Relaxed surfaces of HfNb3O6 (R-3)

Miller indices refer to the conventional cell with roughly a = 8.0 Å, c = 14.5 Å. A slab's termination, or an adsorbate's site, needn't be the most stable one. Unless it was free, the lattice is the bulk crystal's, which may come from another functional.

A (3-1-21) slab (8 Hf, 24 Nb and 48 O atoms), relaxed in r2SCAN:
80
Lattice="6.7589 0 0 1.2321 15.7378 0 0 0 28.5001" pbc="T T F"
O 7.14 13.402 7.593
O 2.358 15.38 8.378
O 3.169 12.342 8.459
Nb 1.127 12.214 8.905
Nb 7.298 14.842 8.903
O 6.018 11.554 9.469
Nb 3.04 14.123 9.641
O 5.235 14.597 9.647
Hf 4.101 11.083 9.745
O 2.272 7.472 10.213
O 2.05 10.719 10.26
O 5.794 0.698 10.401
O 4.319 9.412 10.887
Nb 6.169 13.121 10.864
O 5.011 6.4 11.095
O 3.986 12.513 11.09
O 3.226 15.64 11.119
Hf 3.962 0.366 11.164
Nb 2.369 8.903 11.531
Nb 2.966 6.271 11.565
Nb 1.353 15.059 11.624
Nb 1.92 12.336 11.664
O 1.099 5.637 12.126
Nb 4.921 8.137 12.327
O 7.142 8.697 12.265
O 6.77 11.823 12.305
O 6.035 14.719 12.302
Hf 5.955 5.154 12.384
O 4.027 1.615 12.738
O 3.889 4.79 12.887
O 2.275 10.543 13.036
O 2.093 13.751 13.111
O 6.137 3.474 13.502
Nb 1.262 7.252 13.538
O 6.793 0.556 13.614
O 5.806 6.621 13.704
Hf 6.992 10.369 13.67
O 5.111 9.643 13.764
Nb 4.787 0.27 14.245
Nb 4.239 3.004 14.185
Nb 3.752 6.399 14.315
Nb 3.204 9.133 14.255
O 4.112 15.498 14.736
O 2.185 2.782 14.796
Hf 2.231 14.772 14.83
O 1.198 8.847 14.886
Nb 6.729 2.151 14.962
O 1.855 5.929 14.998
O 7.13 11.39 15.389
O 6.948 14.598 15.464
O 4.102 4.613 15.613
O 3.964 7.788 15.762
Hf 2.036 4.249 16.116
O 0.849 0.706 16.235
Nb 3.07 1.266 16.173
O 3.188 10.422 16.198
O 2.453 13.318 16.195
O 6.892 3.766 16.374
Nb 7.304 12.805 16.836
Nb 5.025 3.132 16.935
Nb 1.112 10.081 16.876
Nb 5.622 0.5 16.969
Hf 4.029 9.037 17.336
O 2.98 3.003 17.405
O 5.998 9.501 17.381
O 5.237 12.628 17.41
Nb 3.055 12.019 17.636
O 4.904 15.729 17.613
O 2.197 8.705 18.099
O 7.174 14.422 18.24
O 5.719 1.931 18.287
Hf 5.122 14.058 18.755
O 3.989 10.544 18.853
Nb 6.183 11.018 18.86
O 3.205 13.587 19.031
Nb 1.925 10.299 19.597
Nb 1.337 12.927 19.595
O 6.054 12.799 20.041
O 6.865 9.761 20.122
O 2.084 11.738 20.907

A (21-31) slab (8 Hf, 24 Nb and 48 O atoms), relaxed in r2SCAN:
80
Lattice="6.7589 0 0 -1.2321 15.7378 0 0 0 28.1159" pbc="T T F"
O 2.96 3.319 7.555
O 0.976 5.413 7.888
Nb 1.14 3.503 8.286
O 0.878 1.386 8.77
O 5.841 3.338 9.057
O 3.771 5.892 9.167
Nb 3.646 3.747 9.278
Hf 5.805 1.249 9.578
Nb 1.728 5.764 9.618
O 3.839 1.703 9.785
O -0.143 13.058 10.17
O -0.135 6.051 10.446
O 4.597 15.142 10.355
Nb 1.965 1.936 10.516
Nb 0.015 3.984 10.853
Hf 4.706 6.307 10.908
Nb 4.836 13.198 10.935
O -0.112 1.877 11.268
O 4.59 4.401 11.352
O 4.577 11.156 11.428
O 2.648 6.372 11.543
O 0.669 15.611 11.624
O 2.772 13.087 11.669
Nb 2.522 4.266 11.931
Nb 0.576 13.525 11.917
Hf 2.715 11.031 12.255
Nb 5.412 15.545 12.286
O 0.757 11.463 12.44
O 2.7 2.322 12.463
O 4.89 7.196 12.733
O 0.626 4.385 12.756
O 4.751 0.051 13.024
O 2.801 9.175 12.985
Nb 5.641 11.724 13.167
Hf 2.856 0.584 13.445
Nb 3.669 13.788 13.494
Nb 2.964 7.233 13.587
O 3.564 11.666 13.924
O 1.479 14.208 13.852
O 2.893 5.157 14.04
O 0.792 0.407 14.076
O 5.647 9.637 14.192
O 0.974 7.095 14.264
Nb -0.511 14.07 14.529
Nb 5.543 7.515 14.622
Hf 0.829 4.981 14.671
Nb 3.57 9.578 14.949
O 5.692 5.514 15.092
O -0.348 12.127 15.131
O 3.059 1.18 15.36
O 4.321 14.107 15.382
O 0.984 3.243 15.653
O 1.695 9.839 15.676
Nb 3.799 5.758 15.83
Hf -0.262 10.272 15.861
Nb 1.163 1.298 16.185
Nb 1.876 7.777 16.199
O -0.32 8.215 16.446
O 1.784 5.692 16.492
O -0.196 14.93 16.573
O 4.634 10.146 16.688
O 5.853 1.164 16.764
O 3.797 3.688 16.848
Nb 4.376 8.105 17.181
Hf 4.506 14.995 17.208
Nb 3.669 1.581 17.263
Nb 1.72 3.629 17.6
O 2.587 15.252 17.67
O 4.614 6.16 17.76
O 2.595 8.245 17.946
O -0.155 3.862 18.331
Hf 4.639 4.315 18.538
Nb 0.724 15.538 18.498
Nb 0.038 1.818 18.838
O 5.441 15.41 18.949
O 4.603 2.227 19.059
O 2.806 4.179 19.346
Nb 2.545 2.062 19.83
O 2.709 0.152 20.228
O 0.724 2.246 20.56
